Relaxed structures: amorphous SiO2/HfO2 with an oxide layer of 75% W and 25% Th

Each slab has the added oxide between SiO2 below and HfO2 above. Learned potentials melted, quenched and relaxed it. DFT then relaxed only its middle, for up to 12 steps.

A slab (Hf24O118Si24Th2W6), relaxed in r2SCAN:
174
Lattice="10.5 0 0 0 10.5 0 0 0 30" pbc="T T F"
O 7.251 0.693 5.068
O 0.292 7.362 5.099
O 4.544 0.043 5.152
O 1.915 9.595 5.224
O 9.718 9.804 5.184
O 3.735 7.748 5.293
O 5.562 2.706 5.542
O 0.119 4.393 5.517
Si 5.759 1.071 5.705
Si 0.486 8.895 5.668
Si 3.477 9.357 5.674
Si 8.717 0.44 5.8
O 9.642 1.796 5.798
O 4.323 5.068 5.798
Si 0.344 5.976 5.995
Si 3.5 6.407 6.255
Si 5.507 4.121 6.414
Si 10.071 3.192 6.511
O 6.832 5.11 6.545
O 1.92 6.02 6.473
O 9.479 6.137 6.925
O 5.866 0.78 7.301
O 8.721 3.647 7.276
O 0.529 8.757 7.303
O 3.595 9.379 7.302
O 8.28 10.356 7.271
Si 8.234 5.179 7.412
O 0.654 3.058 7.727
O 4.152 6.838 7.682
O 6.113 8.684 7.688
O 5.189 3.599 7.922
Si 6.819 10.139 7.955
Si 4.563 8.34 8.106
O 0.574 0.648 8.299
Si 0.458 9.596 8.675
Si 0.113 2.093 8.923
O 7.878 5.554 8.926
O 8.993 2.08 9.125
Si 4.925 3.006 9.387
O 7.071 10.185 9.548
O 4.338 8.555 9.635
O 1.744 9.021 9.592
O 3.931 1.722 9.665
O 9.647 9.582 9.689
O 6.388 2.495 9.891
O 4.222 4.274 10.159
Si 7.942 2.422 10.329
O 0.589 2.781 10.316
Si 7.658 5.415 10.511
Si 8.354 10.112 10.536
Si 3.013 8.588 10.678
O 6.138 5.875 10.844
O 8.135 3.911 10.99
O 3.516 6.858 11.018
Si 3.577 1.028 11.122
Si 4.539 5.62 11.058
O 8.293 1.107 11.266
O 8.625 6.463 11.253
O 3.817 9.975 11.351
O 2.005 1.129 11.54
Si 1.134 2.453 11.795
O 8.208 9.069 11.765
O 1.974 8.479 12.046
O 4.33 2.097 12.159
O 2.147 3.616 12.354
Si 8.609 7.622 12.362
O 4.457 4.901 12.56
Si 3.723 3.487 12.711
O 0.071 2.199 12.986
O 10.111 7.626 12.983
Si 0.95 8.478 13.217
O 7.542 7.276 13.536
O 0.519 9.844 13.957
O 6.171 1.836 14.376
O 3.805 3.283 14.384
O 1.797 7.615 14.493
Th 10.321 1.182 14.862
O 6.39 4.649 15.121
O 8.675 2.992 15.21
O 9.04 5.611 15.292
Hf 7.317 6.542 15.302
O 2.12 1.352 15.371
W 6.884 2.944 15.448
O 1.025 3.775 15.597
W 2.636 2.993 15.715
O 5.495 7.621 15.802
O 8.171 0.371 15.895
O 3.038 5.332 15.875
W 2.186 6.829 16.045
O 8.462 8.186 16.178
O 4.792 10.315 16.232
Th 9.621 4.522 16.919
O 0.702 6.464 16.904
W 5.05 8.847 17.026
O 10.391 9.938 16.98
W 8.668 9.698 17.102
O 6.761 2.526 17.222
O 3.242 7.816 17.219
O 10.323 2.287 17.316
O 3.476 2.771 17.28
O 7.399 5.99 17.463
O 6.733 8.894 17.835
O 8.37 0.455 18.818
O 4.46 9.076 18.878
Hf 7.224 7.092 19.033
O 9.06 8.43 19.023
O 8.75 3.272 19.122
O 1.679 3.47 19.077
O 5.241 3.553 19.112
O 1.856 0.922 19.155
O 5.201 1.017 19.231
Hf 0.138 2.138 19.228
O 9.285 6.001 19.188
O 1.446 8.612 19.24
Hf 6.873 2.248 19.255
Hf 3.523 2.293 19.314
O 5.187 6.492 19.255
O 1.598 6.242 19.358
Hf 3.366 7.46 19.552
W 0.05 7.424 19.782
O 6.855 8.83 20.513
Hf 5.263 4.853 20.614
Hf 8.539 9.978 20.612
Hf 5.177 10.054 20.616
Hf 8.745 4.579 20.712
Hf 1.744 4.669 20.709
Hf 1.76 10.126 20.673
O 10.385 0.735 20.916
O 0.011 3.559 20.943
O 3.494 3.619 20.878
O 6.963 3.576 20.893
O 7.151 6.082 20.912
O 3.406 8.823 21.023
O 3.447 0.883 21.117
O 7.031 0.856 21.082
O 3.464 6.108 21.126
O 10.351 8.654 21.129
O 0.017 6.152 21.214
O 1.723 4.979 22.788
O 5.223 4.978 22.786
O 8.72 4.98 22.789
O 1.724 10.23 22.785
O 5.221 10.226 22.787
O 8.72 10.229 22.784
O 1.723 2.256 22.981
O 5.222 2.253 22.981
O 8.721 2.256 22.98
O 1.721 7.505 22.979
O 5.222 7.502 22.981
O 8.721 7.504 22.98
Hf 3.471 1.139 23.272
Hf 6.971 1.139 23.271
Hf 10.472 1.142 23.268
Hf 3.471 6.388 23.269
Hf 6.971 6.388 23.272
Hf 10.471 6.39 23.272
Hf 1.723 3.725 24.372
Hf 5.223 3.724 24.37
Hf 8.722 3.724 24.371
Hf 1.723 8.975 24.368
Hf 5.222 8.973 24.37
Hf 8.722 8.975 24.367
O 3.473 5.016 24.742
O 6.97 5.016 24.744
O 10.472 5.018 24.744
O 3.471 10.265 24.744
O 6.972 10.266 24.743
O 10.471 10.268 24.737
O 3.472 2.575 24.798
O 6.973 2.575 24.797
O 10.472 2.577 24.796
O 3.471 7.824 24.794
O 6.972 7.825 24.797
O 10.472 7.828 24.796

A slab (Hf24O118Si24Th2W6), relaxed in r2SCAN:
174
Lattice="10.5 0 0 0 10.5 0 0 0 30" pbc="T T F"
O 6.674 5.241 5.06
O 9.338 4.465 5.2
O 5.724 2.921 5.304
O 8.583 6.984 5.289
O 5.652 0.36 5.433
O 3.814 4.537 5.515
O 0.122 8.522 5.531
O 7.84 9.416 5.527
O 0.932 2.723 5.576
Si 8.158 5.497 5.689
O 5.369 8.294 5.68
O 1.144 0.239 5.774
Si 5.435 4.437 5.758
O 3.397 1.702 5.867
O 3.029 6.829 5.896
Si 9.041 8.372 5.945
Si 5.002 1.686 6.05
Si 6.322 9.556 6.093
Si 0.051 3.935 6.154
Si 1.845 1.586 6.277
O 1.177 5.092 6.376
O 2.973 9.179 6.421
Si 1.333 9.261 6.378
Si 2.759 5.348 6.477
Si 4.019 7.942 6.511
O 5.596 4.886 7.321
O 8.157 5.403 7.317
O 9.838 3.473 7.549
O 5.412 1.902 7.595
O 8.956 8.503 7.567
O 6.14 9.698 7.711
O 1.737 1.59 7.896
O 4.577 7.365 7.948
O 0.969 8.95 7.935
O 3.217 5.222 8.06
Si 8.679 4.283 8.367
Si 4.744 5.787 8.373
O 9.903 0.354 8.629
Si 9.995 9.21 8.58
O 7.448 3.324 8.825
Si 6.327 2.243 8.895
Si 0.765 1.116 9.119
Si 5.987 10.122 9.27
O 7.02 0.863 9.412
O 4.566 0.27 9.832
O 9.273 4.753 9.77
O 5.194 5.664 9.877
O 0.362 2.392 10.029
O 5.32 2.782 10.028
O 9.627 8.852 10.118
O 1.501 0.067 10.193
O 6.442 8.917 10.233
O 7.94 6.731 10.369
O 2.871 2.418 10.485
Si 4.303 1.709 10.645
Si 8.422 5.308 11.032
Si 1.446 2.675 11.204
Si 7.056 7.784 11.181
Si 5.575 5.419 11.448
O 7.008 4.619 11.462
Si 9.416 9.368 11.634
O 1.253 4.153 11.772
Si 1.562 10.484 11.838
O 5.933 6.978 12.01
O 8.641 0.241 12.183
O 4.594 1.536 12.22
O 8.183 8.419 12.227
O 1.272 1.516 12.348
O 9.404 5.352 12.284
O 0.375 9.472 12.304
O 4.409 4.974 12.4
O 2.991 10.018 12.449
O 1.124 6.846 12.783
O 5.673 9.886 13.024
Si 4.243 0.29 13.189
W 0.657 5.257 13.161
W 7.394 10.272 13.552
O 2.014 4.826 14.256
O 7.324 1.223 14.422
Th 4.063 6.098 14.416
O 2.674 8.217 14.647
O 4.075 0.63 14.713
O 9.973 4.9 14.714
O 7.804 9.064 14.799
O 5.293 4.65 15.254
O 0.419 9.953 15.354
O 5.624 7.683 15.495
W 1.821 8.981 15.97
O 0.046 2.194 16.051
W 10.02 3.908 16.247
W 6.826 8.453 16.538
O 3.378 2.662 16.638
O 3.442 5.877 16.641
Hf 4.444 1.036 16.7
O 5.924 10.04 16.701
O 8.381 3.637 16.799
O 1.183 7.649 16.923
O 3.136 9.815 16.925
Hf 9.967 0.429 16.983
Hf 4.604 4.155 17.037
O 7.724 6.891 16.988
O 5.883 2.435 17.226
O 8.422 9.709 17.228
O 0.475 4.723 17.465
O 1.031 10.304 17.937
O 6.138 4.755 18.438
O 6.393 8.281 18.513
Hf 7.268 2.947 18.637
Th 2.321 6.319 18.613
O 9.228 1.284 18.697
O 3.917 0.727 18.829
O 3.59 4.521 18.91
O 3.678 8.327 18.916
Hf 7.559 6.328 19.005
O 8.594 4.575 19.112
O 8.865 7.97 19.139
O 6.71 1.037 19.194
W 2.51 9.92 19.212
Hf 7.722 9.822 19.31
O 1.378 8.466 19.704
O 0.721 3.042 20.125
O 0.662 6.087 20.134
O 1.544 0.455 20.305
O 6.173 3.041 20.377
O 6.12 6.391 20.429
Hf 5.093 1.212 20.523
Hf 10.234 1.398 20.506
Hf 9.984 4.494 20.544
Hf 4.831 4.586 20.461
Hf 4.978 8.087 20.48
Hf 10.156 7.862 20.577
O 6.236 9.674 20.734
O 9.152 9.89 20.843
O 3.614 6.38 20.911
O 3.63 9.806 20.928
O 3.81 2.77 21.026
O 8.825 2.77 21.047
O 8.798 6.323 21.037
O 4.81 1.072 22.628
O 10.061 1.081 22.632
O 4.804 4.575 22.623
O 10.055 4.589 22.629
O 4.811 8.07 22.63
O 10.063 8.095 22.639
O 2.28 1.079 22.824
O 7.53 1.079 22.828
O 2.275 4.578 22.815
O 7.527 4.585 22.822
O 2.281 8.081 22.827
O 7.533 8.083 22.834
Hf 3.391 2.829 23.104
Hf 8.64 2.834 23.109
Hf 3.395 6.328 23.106
Hf 8.645 6.333 23.118
Hf 3.396 9.829 23.111
Hf 8.649 9.834 23.123
Hf 0.807 1.082 24.217
Hf 6.056 1.077 24.215
Hf 0.807 4.582 24.212
Hf 6.053 4.578 24.211
Hf 0.813 8.083 24.222
Hf 6.058 8.076 24.219
O 1.95 2.833 24.634
O 4.756 2.829 24.581
O 7.198 2.83 24.634
O 10.007 2.841 24.583
O 1.957 6.328 24.633
O 4.76 6.321 24.584
O 7.203 6.326 24.643
O 10.014 6.337 24.592
O 1.956 9.834 24.639
O 4.761 9.825 24.588
O 7.202 9.83 24.645
O 10.012 9.841 24.603

A slab (Hf24O118Si24Th2W6), relaxed in r2SCAN:
174
Lattice="10.5 0 0 0 10.5 0 0 0 31" pbc="T T F"
O 9.456 5.36 5.489
O 6.75 5.894 5.511
O 4.896 7.964 5.485
O 4.37 0.25 5.786
O 0.571 7.324 5.786
O 1.628 4.806 5.872
O 4.18 5.397 5.943
O 2.514 9.02 5.887
Si 5.356 6.507 6.104
O 3.513 2.834 6.231
Si 0.357 5.767 6.225
Si 4.083 9.208 6.21
O 0.042 10.028 6.24
O 6.089 2.103 6.252
Si 8.049 5.33 6.316
Si 1.043 8.726 6.446
Si 3.06 4.377 6.544
Si 4.574 1.642 6.604
O 7.927 3.803 6.825
O 8.487 1.21 7.021
Si 7.349 2.369 7.233
Si 9.803 0.37 7.444
O 8.207 6.273 7.637
O 5.62 6.753 7.687
O 0.142 5.611 7.846
O 4.476 9.098 7.79
O 1.114 8.47 8.038
O 0.369 1.413 8.148
O 4.504 1.344 8.208
O 2.906 4.525 8.168
Si 4.758 7.742 8.624
O 9.441 9.755 8.572
O 6.78 2.412 8.769
Si 9.351 6.058 8.751
O 3.315 7.041 8.791
Si 0.017 8.71 9.196
Si 3.042 5.571 9.385
Si 5.51 1.597 9.451
O 9.695 7.396 9.577
Si 0.425 1.829 9.742
O 8.882 5.051 9.912
O 0.329 3.428 10.044
O 5.557 8.06 9.976
O 5.784 0.138 10.15
O 1.697 5.782 10.232
O 1.796 1.359 10.49
O 4.218 5.226 10.476
O 0.804 9.266 10.463
O 9.675 1.192 10.598
O 4.889 2.441 10.664
Si 5.084 9.356 10.824
O 3.463 9.263 10.851
Si 9.815 4.298 10.995
Si 1.986 9.064 11.532
Si 1.511 6.034 11.822
O 8.918 3.314 11.904
O 0.067 5.334 12.036
Si 1.841 1.308 12.136
Si 9.463 1.783 12.126
Si 4.26 5.202 12.103
O 1.715 7.604 12.181
Si 4.697 2.394 12.287
O 5.61 9.091 12.348
O 3.138 2.1 12.622
O 2.728 5.31 12.623
O 1.89 10.248 12.615
O 0.487 1.952 12.732
O 4.985 3.934 12.745
O 5.157 6.453 12.684
O 8.522 0.938 13.067
O 5.632 1.389 13.066
W 5.587 7.895 13.761
O 4.166 8.142 14.628
O 6.78 9.177 14.625
Th 7.099 1.238 14.72
O 6.878 6.819 14.826
O 7.766 3.372 14.997
O 9.626 8.215 15.021
W 8.091 8.269 15.736
Hf 7.296 4.957 15.889
O 5.322 1.797 16.13
O 8.54 10.258 16.057
O 8.679 6.352 16.521
O 5.44 4.968 16.634
O 2.927 3.095 17.059
O 0.674 4.656 17.244
O 1.651 9.7 17.182
O 0.457 1.651 17.27
Si 4.285 2.189 17.268
O 7.791 8.555 17.54
O 4.784 9.081 17.584
O 7.66 4.352 17.85
O 3.656 0.912 18.03
W 1.219 3.056 17.997
Th 9.809 10.054 17.987
Hf 9.591 5.526 18.165
W 3.09 9.509 18.187
O 5.123 2.9 18.515
W 5.692 5.146 18.462
O 6.383 6.743 18.556
O 10.303 7.427 18.669
O 2.694 7.838 18.739
O 8.538 1.203 19.018
O 4.084 5.513 19.145
Hf 6.253 8.966 19.061
O 10.256 3.41 19.168
O 5.833 0.393 19.581
Hf 6.84 2.186 19.635
O 2.113 2.538 19.569
O 0.337 0.092 19.931
O 2.903 10.143 19.934
O 8.136 9.086 20.035
O 6.302 4.436 20.069
O 9.168 5.763 20.165
O 1.665 5.661 20.273
O 5.037 8.133 20.323
Hf 3.836 1.538 20.384
Hf 3.466 6.981 20.474
Hf 0.245 7.089 20.613
Hf 9.825 1.774 20.698
O 8.19 2.977 20.97
O 5.601 2.306 21.25
O 1.998 8.062 21.331
O 3.431 3.304 21.567
Hf 1.595 10.007 21.693
O 7.931 0.606 21.821
O 0.096 3.324 21.79
Hf 1.768 4.364 21.799
Hf 8.827 4.666 21.8
O 10.101 8.615 21.844
Hf 5.277 4.249 21.861
W 8.367 9.352 21.854
O 3.208 0.664 22.118
O 3.724 5.757 22.135
O 0.112 0.744 22.322
O 7.016 5.376 22.318
O 0.057 5.84 22.316
O 7.085 8.386 22.423
O 1.802 4.594 23.917
O 5.309 4.595 23.919
O 8.803 4.591 23.92
O 1.802 9.844 23.916
O 5.312 9.844 23.918
O 8.803 9.842 23.921
O 1.801 1.867 24.109
O 5.304 1.869 24.111
O 8.801 1.867 24.117
O 1.804 7.119 24.109
O 5.306 7.119 24.112
O 8.804 7.118 24.114
Hf 0.051 0.752 24.403
Hf 3.554 0.755 24.4
Hf 7.053 0.751 24.406
Hf 0.053 6.003 24.402
Hf 3.554 6.005 24.4
Hf 7.055 6.002 24.404
Hf 1.803 3.339 25.498
Hf 5.304 3.338 25.501
Hf 8.802 3.338 25.504
Hf 1.805 8.588 25.499
Hf 5.307 8.588 25.501
Hf 8.806 8.588 25.503
O 0.054 2.19 25.928
O 3.552 2.191 25.924
O 7.05 2.188 25.931
O 0.052 4.63 25.875
O 3.552 4.631 25.87
O 7.053 4.629 25.878
O 0.057 7.44 25.927
O 3.554 7.441 25.926
O 7.055 7.437 25.93
O 0.054 9.88 25.876
O 3.555 9.881 25.869
O 7.054 9.879 25.879

A slab (Hf24O118Si24Th2W6), relaxed in r2SCAN:
174
Lattice="10.5 0 0 0 10.5 0 0 0 30" pbc="T T F"
O 3.771 7.743 5.056
O 9.585 5.311 5.16
O 9.933 0.17 5.334
O 9.465 2.635 5.283
O 1.26 6.575 5.333
O 5.697 9.625 5.337
O 1.648 9.165 5.434
O 7.476 1.032 5.697
O 9.752 8.157 5.713
O 6.062 6.858 5.827
Si 2.315 7.725 5.752
Si 5.131 8.196 5.843
Si 10.224 6.617 5.898
O 4.958 1.707 6.033
Si 9.016 1.282 6.051
Si 9.757 3.975 6.088
Si 0.182 9.459 6.05
Si 6.038 0.501 6.16
O 5.662 4.224 6.402
O 0.708 3.971 6.805
Si 4.71 3.021 6.971
O 3.136 3.356 6.999
Si 5.891 5.716 7.001
O 8.655 4.036 7.276
O 2.402 7.455 7.363
O 4.741 8.423 7.414
O 9.818 6.382 7.469
O 0.458 9.829 7.626
O 6.136 0.165 7.719
O 9.345 1.273 7.671
Si 1.774 3.389 7.87
O 4.539 5.926 7.893
O 7.151 5.95 7.99
Si 8.667 5.42 8.11
Si 3.788 7.325 8.169
O 1.317 1.88 8.301
Si 0.189 0.711 8.46
O 5.104 2.772 8.516
O 1.928 4.518 9.02
Si 6.041 0.042 9.322
O 8.831 4.773 9.621
O 3.779 7.584 9.741
O 7.164 9.446 9.69
O 4.604 10.051 9.901
Si 5.511 2.793 10.047
O 0.203 0.413 10.059
O 6.361 1.404 10.169
O 8.831 7.557 10.305
O 6.454 4.084 10.364
Si 1.681 4.893 10.579
O 0.39 5.848 10.738
Si 3.73 8.916 10.65
O 2.17 9.3 10.665
O 4.163 2.818 10.911
Si 7.945 4.38 10.941
Si 7.797 8.658 10.913
Si 1.299 0.036 11.225
O 1.497 3.432 11.261
O 2.871 5.612 11.386
Si 9.62 6.583 11.36
O 2.373 1.117 11.707
Si 2.824 2.65 11.836
O 8.448 5.592 11.925
O 6.689 7.958 11.877
O 8.62 9.635 11.904
O 8.084 3.154 12.068
O 4.258 8.623 12.174
O 10.147 7.547 12.554
O 0.559 10.07 12.584
Si 9.814 9.107 12.856
O 5.762 4.456 12.988
Si 5.638 8.403 13.029
O 3.173 3.295 13.254
W 6.874 3.234 13.548
Th 3.509 5.449 13.478
O 5.794 1.849 13.763
O 6.182 9.72 13.841
O 5.43 7.237 14.136
O 3.353 0.028 14.424
O 8.178 1.375 14.427
O 9.345 9.158 14.39
O 3.069 7.707 14.952
W 6.89 0.425 15.099
O 1.917 5.003 15.097
O 7.215 3.823 15.193
O 4.709 5.237 15.462
O 1.077 9.302 15.621
W 2.988 9.446 15.67
W 4.801 7.028 16.134
O 0.745 2.713 16.215
W 9.836 9.358 16.205
O 7.856 9.849 16.201
O 4.808 8.911 16.27
O 6.065 1.389 16.387
W 1.573 4.137 16.628
O 3.306 3.445 16.971
Th 5.606 3.711 17.008
O 0.027 5.228 17.06
O 6.206 6.56 17.138
O 9.801 7.919 17.166
O 2.852 10.46 17.244
O 10.165 0.254 17.274
O 3.46 6.643 17.264
O 7.435 4.47 18.561
O 1.765 4.628 18.696
Hf 10.179 6.188 18.696
O 5.004 2.263 18.901
O 4.808 4.902 18.922
Hf 3.274 0.955 18.953
O 8.273 2.096 18.995
O 1.36 7.294 19.037
O 4.983 10.244 19.006
O 1.337 1.847 19.051
O 8.358 7.104 19.133
O 8.235 10.081 19.057
Hf 9.933 0.97 19.193
O 4.841 7.416 19.248
Hf 3.141 6.153 19.326
Hf 6.534 6.183 19.325
Hf 6.641 0.791 19.465
O 10.003 4.667 20.069
O 2.853 9.933 20.238
Hf 1.361 3.441 20.395
Hf 8.222 3.619 20.358
O 10.323 9.938 20.39
Hf 8.366 8.67 20.518
Hf 4.81 8.887 20.542
Hf 4.816 3.591 20.554
Hf 1.31 8.612 20.599
O 3.166 2.185 20.844
O 3.064 4.728 20.817
O 10.063 2.253 20.921
O 6.553 4.795 20.877
O 6.589 9.961 20.941
O 6.567 2.212 20.967
O 3.072 7.467 21.016
O 6.634 7.497 20.984
O 10.085 7.473 21.015
O 1.333 3.366 22.63
O 4.839 3.366 22.624
O 8.337 3.367 22.627
O 1.338 8.617 22.64
O 4.84 8.618 22.641
O 8.341 8.62 22.642
O 1.337 0.84 22.828
O 4.838 0.838 22.827
O 8.338 0.839 22.835
O 1.339 6.091 22.828
O 4.839 6.092 22.824
O 8.338 6.094 22.829
Hf 3.088 1.956 23.111
Hf 6.588 1.954 23.112
Hf 10.087 1.957 23.116
Hf 3.089 7.208 23.121
Hf 6.588 7.209 23.121
Hf 10.089 7.21 23.122
Hf 1.337 4.62 24.215
Hf 4.838 4.619 24.209
Hf 8.336 4.618 24.213
Hf 1.338 9.873 24.223
Hf 4.837 9.873 24.224
Hf 8.338 9.871 24.227
O 3.088 0.523 24.645
O 6.584 0.52 24.648
O 10.089 0.522 24.649
O 3.089 3.327 24.58
O 6.586 3.325 24.581
O 10.084 3.327 24.588
O 3.09 5.767 24.642
O 6.585 5.766 24.642
O 10.088 5.767 24.642
O 3.088 8.579 24.595
O 6.589 8.577 24.596
O 10.091 8.579 24.598

A slab (Hf24O118Si24Th2W6), relaxed in r2SCAN:
174
Lattice="10.5 0 0 0 10.5 0 0 0 31" pbc="T T F"
O 0.125 0.099 5.471
O 0.422 7.996 5.528
O 2.744 9.601 5.678
O 8.546 9.056 5.774
O 8.246 1.367 5.895
Si 1.164 9.407 5.936
O 8.871 6.288 6.038
O 7.656 3.997 6.08
Si 9.131 0.048 6.178
Si 9.46 7.758 6.258
O 4.395 0.877 6.628
O 6.388 6.367 6.615
O 4.925 8.612 6.692
Si 7.702 5.45 6.814
Si 7.792 2.586 6.885
Si 3.871 9.848 6.862
O 3.899 6.18 7.335
O 3.931 3.467 7.439
Si 5.206 7.167 7.375
O 6.352 2.299 7.538
O 1.158 9.436 7.548
Si 4.771 2.083 7.671
O 9.299 10.493 7.807
O 9.624 7.905 7.894
O 8.867 2.793 8.096
Si 3.706 4.853 8.271
O 7.91 5.144 8.419
Si 10.282 9.322 8.354
O 3.472 9.816 8.45
O 5.641 7.363 8.941
O 2.251 5.004 8.97
O 4.45 1.598 9.184
Si 8.786 3.986 9.207
O 10.342 4.267 9.162
O 4.769 4.991 9.515
Si 3.755 0.245 9.776
Si 0.957 5.107 9.879
O 0.512 6.639 9.851
O 0.196 9.261 9.919
Si 5.326 6.383 10.179
O 2.453 0.612 10.709
O 8.256 3.929 10.713
Si 0.431 7.911 10.806
O 4.796 10.008 10.759
O 6.605 6.011 11.104
O 4.272 7.238 11.057
O 1.031 4.491 11.381
O 7.161 9.174 11.452
O 9.55 7.799 11.633
O 1.762 7.8 11.727
Si 7.427 4.818 11.796
Si 5.89 10.087 11.934
O 6.386 1.141 12.02
Si 2.156 1.198 12.219
O 2.833 2.7 12.211
Si 3.147 7.038 12.197
O 3.185 5.409 12.328
Si 8.47 8.787 12.304
Si 2.193 4.161 12.444
O 0.551 1.476 12.543
O 6.459 3.734 12.488
O 9.225 10.145 12.709
Si 6.887 2.278 13.014
O 8.387 5.399 12.966
O 8.503 2.143 13.22
Si 9.703 1.044 13.304
O 2.712 0.256 13.391
O 5.387 9.674 13.4
O 3.47 7.631 13.633
O 8.012 7.957 13.603
O 1.67 4.166 13.993
Si 8.493 6.506 14.136
O 6.119 2.208 14.46
O 10.079 6.616 14.607
Th 3.746 9.387 14.819
O 9.858 0.766 14.94
O 7.588 6.335 15.448
O 7.625 9.683 15.609
O 3.758 2.882 15.658
O 1.256 2.191 15.83
W 1.909 3.785 15.779
O 1.562 8.073 15.842
W 5.444 2.526 16.145
W 8.613 0.482 16.286
O 4.819 0.623 16.33
O 0.516 4.927 16.321
O 3.119 5.234 16.259
W 0.383 6.857 16.285
O 5.12 7.777 16.254
O 7.516 1.846 16.545
O 5.801 4.213 16.58
Hf 7.052 7.891 16.591
O 9.47 7.598 17.003
Th 4.51 5.974 17.683
O 9.174 10.337 17.805
O 2.077 3.336 17.876
O 9.746 2.961 17.962
O 6.469 9.567 18.027
O 1.395 6.612 18.137
O 5.609 2.226 18.168
O 6.711 6.791 18.206
O 3.133 9.625 18.209
Hf 4.777 0.228 18.295
W 0.679 2.884 18.884
O 0.799 1.048 19.037
O 5.688 4.781 19.532
O 3.604 7.326 19.542
O 0.524 4.753 19.632
O 3.367 1.192 19.667
Hf 6.919 2.992 19.664
O 3.054 4.95 19.671
Hf 7.472 9.76 19.745
O 8.154 1.278 19.82
O 8.208 4.592 19.837
O 8.699 8.069 19.815
Hf 2.01 10.126 19.781
W 1.759 6.309 19.878
O 5.752 0.344 20.221
Hf 7.087 6.416 20.188
O 1.292 8.184 20.166
O 6.19 8.324 20.52
O 0.231 2.757 20.856
O 5.677 2.883 21.194
Hf 4.356 4.589 21.22
O 0.364 10.143 21.244
Hf 9.512 1.183 21.333
Hf 4.372 1.29 21.347
Hf 9.644 4.599 21.268
O 0.43 6.332 21.347
Hf 4.402 7.904 21.291
Hf 9.977 8.237 21.322
O 5.589 6.207 21.599
O 3.331 9.817 21.569
O 8.373 9.879 21.747
O 3.196 2.933 21.813
O 8.399 2.928 21.838
O 3.011 6.342 21.765
O 8.437 6.345 21.78
O 4.29 1.121 23.414
O 9.542 1.122 23.426
O 4.29 4.628 23.419
O 9.541 4.625 23.427
O 4.289 8.121 23.416
O 9.543 8.119 23.426
O 1.763 1.121 23.612
O 7.015 1.122 23.616
O 1.76 4.625 23.606
O 7.016 4.623 23.616
O 1.76 8.118 23.612
O 7.014 8.123 23.619
Hf 2.879 2.874 23.894
Hf 8.132 2.872 23.907
Hf 2.88 6.372 23.899
Hf 8.132 6.374 23.91
Hf 2.878 9.87 23.896
Hf 8.13 9.873 23.908
Hf 0.297 1.121 25.007
Hf 5.54 1.121 25.001
Hf 0.298 4.621 25.008
Hf 5.544 4.622 25.004
Hf 0.295 8.12 25.01
Hf 5.54 8.122 25.005
O 1.445 2.874 25.423
O 4.247 2.873 25.368
O 6.689 2.872 25.428
O 9.502 2.872 25.381
O 1.444 6.367 25.43
O 4.246 6.381 25.377
O 6.688 6.371 25.432
O 9.499 6.378 25.387
O 1.445 9.869 25.429
O 4.247 9.873 25.369
O 6.689 9.873 25.432
O 9.503 9.874 25.38
